Relaxed structures from a DFT study of atomic Cl adsorbed on Ni(111)

They can include metastable forms and reference structures, such as a clean host or a free molecule. Learned potentials proposed many of the starting structures, and made any amorphous part.

A slab (ClNi64, net moment 39.8 μB), relaxed in rev-vdW-DF2 with the first 32 atoms held:
65
Lattice="9.8909 0 0 -4.9455 8.5658 0 0 0 20" pbc="T T F"
Ni 0 0 6
Ni 2.473 0 6
Ni 4.946 0 6
Ni 7.418 0 6
Ni -1.236 2.141 6
Ni 1.236 2.141 6
Ni 3.709 2.141 6
Ni 6.182 2.141 6
Ni -2.473 4.283 6
Ni 0 4.283 6
Ni 2.473 4.283 6
Ni 4.946 4.283 6
Ni -3.709 6.424 6
Ni -1.236 6.424 6
Ni 1.236 6.424 6
Ni 3.709 6.424 6
Ni 0 1.428 8.019
Ni 2.473 1.428 8.019
Ni 4.946 1.428 8.019
Ni 7.418 1.428 8.019
Ni -1.236 3.569 8.019
Ni 1.236 3.569 8.019
Ni 3.709 3.569 8.019
Ni 6.182 3.569 8.019
Ni -2.473 5.71 8.019
Ni 0 5.71 8.019
Ni 2.473 5.71 8.019
Ni 4.946 5.71 8.019
Ni -3.709 7.852 8.019
Ni -1.236 7.852 8.019
Ni 1.236 7.852 8.019
Ni 3.709 7.852 8.019
Ni 3.713 0.713 10.024
Ni 8.659 0.707 10.04
Ni 0.005 2.851 10.026
Ni 2.477 2.853 10.024
Ni 4.948 2.852 10.024
Ni 7.421 2.851 10.026
Ni -1.232 4.994 10.03
Ni 1.243 4.995 10.026
Ni 6.184 4.994 10.026
Ni -2.47 7.137 10.026
Ni 0.005 7.138 10.026
Ni 2.481 7.138 10.04
Ni 4.946 7.138 10.041
Ni 1.225 0.702 10.053
Ni 6.201 0.703 10.053
Ni 3.714 5.012 10.053
Ni 2.495 0 12.023
Ni 4.931 0.001 12.023
Ni 3.712 2.14 12.025
Ni -1.233 2.175 12.011
Ni 1.251 2.153 12.023
Ni 6.174 2.153 12.023
Ni -2.466 4.281 12.027
Ni 0.004 4.28 12.028
Ni 2.47 4.265 12.023
Ni 4.957 4.263 12.023
Ni -3.671 6.403 12.012
Ni -1.232 6.42 12.027
Ni 1.209 6.405 12.011
Ni 0.051 0.022 12.08
Ni 7.376 0.025 12.078
Ni 3.716 6.369 12.08
Cl 3.712 7.85 13.805

A slab (ClNi64, net moment 40 μB), relaxed in rev-vdW-DF2 with the first 32 atoms held:
65
Lattice="9.8909 0 0 -4.9455 8.5658 0 0 0 20" pbc="T T F"
Ni 0 0 6
Ni 2.473 0 6
Ni 4.946 0 6
Ni 7.418 0 6
Ni -1.236 2.141 6
Ni 1.236 2.141 6
Ni 3.709 2.141 6
Ni 6.182 2.141 6
Ni -2.473 4.283 6
Ni 0 4.283 6
Ni 2.473 4.283 6
Ni 4.946 4.283 6
Ni -3.709 6.424 6
Ni -1.236 6.424 6
Ni 1.236 6.424 6
Ni 3.709 6.424 6
Ni 0 1.428 8.019
Ni 2.473 1.428 8.019
Ni 4.946 1.428 8.019
Ni 7.418 1.428 8.019
Ni -1.236 3.569 8.019
Ni 1.236 3.569 8.019
Ni 3.709 3.569 8.019
Ni 6.182 3.569 8.019
Ni -2.473 5.71 8.019
Ni 0 5.71 8.019
Ni 2.473 5.71 8.019
Ni 4.946 5.71 8.019
Ni -3.709 7.852 8.019
Ni -1.236 7.852 8.019
Ni 1.236 7.852 8.019
Ni 3.709 7.852 8.019
Ni 1.24 0.715 10.023
Ni 3.712 0.71 10.027
Ni 6.186 0.71 10.028
Ni 8.66 0.71 10.027
Ni 0.003 2.863 10.042
Ni 2.478 2.863 10.042
Ni 4.95 2.852 10.028
Ni 7.422 2.852 10.028
Ni -1.225 4.987 10.043
Ni 1.24 4.994 10.039
Ni 3.705 4.986 10.042
Ni 6.186 4.995 10.027
Ni -2.466 7.133 10.023
Ni 0.013 7.132 10.043
Ni 2.467 7.13 10.042
Ni 4.945 7.133 10.023
Ni 4.946 0.012 12.021
Ni 7.426 0.01 12.021
Ni 1.243 2.103 12.012
Ni 3.725 2.129 12.022
Ni 6.188 2.139 12.03
Ni 8.65 2.13 12.022
Ni 4.965 4.276 12.022
Ni 7.409 4.277 12.021
Ni -3.705 6.424 12.024
Ni -1.264 6.442 12.011
Ni 3.745 6.439 12.012
Ni -4.941 8.564 12.024
Ni -2.47 8.563 12.023
Ni -0.025 4.265 12.087
Ni 2.51 4.262 12.089
Ni 1.238 6.455 12.086
Cl 1.247 4.99 13.841

A slab (ClNi64, net moment 40 μB), relaxed in rev-vdW-DF2 with the first 32 atoms held:
65
Lattice="9.8909 0 0 -4.9455 8.5658 0 0 0 20" pbc="T T F"
Ni 0 0 6
Ni 2.473 0 6
Ni 4.946 0 6
Ni 7.418 0 6
Ni -1.236 2.141 6
Ni 1.236 2.141 6
Ni 3.709 2.141 6
Ni 6.182 2.141 6
Ni -2.473 4.283 6
Ni 0 4.283 6
Ni 2.473 4.283 6
Ni 4.946 4.283 6
Ni -3.709 6.424 6
Ni -1.236 6.424 6
Ni 1.236 6.424 6
Ni 3.709 6.424 6
Ni 0 1.428 8.019
Ni 2.473 1.428 8.019
Ni 4.946 1.428 8.019
Ni 7.418 1.428 8.019
Ni -1.236 3.569 8.019
Ni 1.236 3.569 8.019
Ni 3.709 3.569 8.019
Ni 6.182 3.569 8.019
Ni -2.473 5.71 8.019
Ni 0 5.71 8.019
Ni 2.473 5.71 8.019
Ni 4.946 5.71 8.019
Ni -3.709 7.852 8.019
Ni -1.236 7.852 8.019
Ni 1.236 7.852 8.019
Ni 3.709 7.852 8.019
Ni 1.237 0.715 10.027
Ni 3.717 0.707 10.043
Ni 6.182 0.714 10.039
Ni 8.646 0.707 10.042
Ni -0.003 2.853 10.023
Ni 2.476 2.853 10.023
Ni 4.955 2.851 10.042
Ni 7.408 2.851 10.042
Ni -1.235 4.996 10.027
Ni 1.236 5.001 10.023
Ni 3.708 4.996 10.027
Ni 6.182 4.997 10.028
Ni -2.473 7.138 10.028
Ni -0.002 7.149 10.043
Ni 2.474 7.149 10.042
Ni 4.946 7.138 10.028
Ni 1.236 2.143 12.024
Ni -1.205 2.16 12.012
Ni 3.677 2.16 12.012
Ni -2.469 4.297 12.022
Ni 0.001 4.282 12.024
Ni 2.472 4.282 12.024
Ni 4.942 4.297 12.022
Ni -3.709 6.424 12.03
Ni -1.247 6.414 12.022
Ni 1.236 6.388 12.011
Ni 3.719 6.414 12.022
Ni -4.931 8.562 12.021
Ni -2.486 8.562 12.022
Ni 6.181 2.176 12.087
Ni -0.03 8.549 12.087
Ni 2.503 8.548 12.087
Cl 6.182 0.714 13.84
